AgBiSiSe4 (I-4)

AgBiSiSe4 was built from AgInSiSe4 (I-4; itself a constructed crystal) by replacing In by Bi.

Method
r2SCAN: meta-GGA DFT (VASP), gave the structure
HSE06: hybrid DFT (VASP), relaxed for itself
PBEsol: plane-wave DFT (VASP), relaxed for itself
PET-OMAD-S: machine-learned potential, relaxed for itself

Computing times, on virtual CPUs of a shared Intel Xeon server
Method | k-points | One run
r2SCAN (VASP) | 6×6×6 | 4.7 min on 1 CPU
PBEsol (VASP) | 6×6×6 | 1.8 min on 1 CPU
MS2 (VASP) | 6×6×6 | 3.6 min on 1 CPU
r2SCAN-L (VASP) | 6×6×6 | 3.4 min on 1 CPU
PBE0 (VASP) | 3×3×3 | 2.2 min on 8 CPUs
HSE06 (VASP) | 3×3×3 | 2.2 min on 8 CPUs
PET-OMAD-S | n/a | under 1 s on 1 CPU
One run is the wall time to compute the 7-atom cell from scratch, at fixed geometry with those k-points, plus any analysis of its bands, orbitals and charges, which differs between methods. Semilocal runs correct the energies, forces and stresses of PBE0 (VASP) and HSE06 (VASP) for a coarse k-mesh, and a single run's time leaves them out.

Spin-orbit coupling is left out of the properties listed below, though the crystal holds Bi. The HSE06 k-mesh is coarse, which can put its gap about 0.05 eV off.

Properties
Property | r2SCAN | HSE06 | PBEsol | PET-OMAD-S
Band gap (eV) | 1.14 | 1.55 | 0.59 | n/a
Formation energy (eV/atom) | −0.333 | −0.336 | −0.251 | −0.255
Volume per atom (Å³) | 27.87 | 28.14 | 26.44 | 26.37
Harmonic-mean electron mass (m_e) | 0.506 | 0.501 | 0.418 | n/a
Harmonic-mean hole mass (m_e) | 0.48 | 0.49 | 0.41 | n/a
Highest TO phonon at Γ (cm⁻¹) | n/a | n/a | 392 | 393

In r2SCAN the gap is indirect; the valence edge is mainly Se p; the conduction edge is mainly Bi p and Se p. PBE0 typically makes a semiconductor's gap 0.5 eV too wide. The hybrid PBE0 in the program VASP disagrees on the band gap, giving 2.17 eV.

Stability
At 0 K, r2SCAN finds it unstable against strain.

Structure
The crystal is tetragonal (I-4). Its primitive cell in extended XYZ format, in Å:
7
Lattice="-2.9191 2.9191 5.723 2.9191 -2.9191 5.723 2.9191 2.9191 -5.723" pbc="T T T"
Si 0 0 5.723
Se 1.521 -1.038 7.081
Se 1.881 1.398 -1.358
Se 1.398 3.957 1.358
Se 1.038 1.521 4.365
Ag 0 0 0
Bi 2.919 0 2.862

Si has 4 Se at 2.29 Å; Ag has 4 Se at 2.71 Å; Bi has 4 Se at 2.85 Å.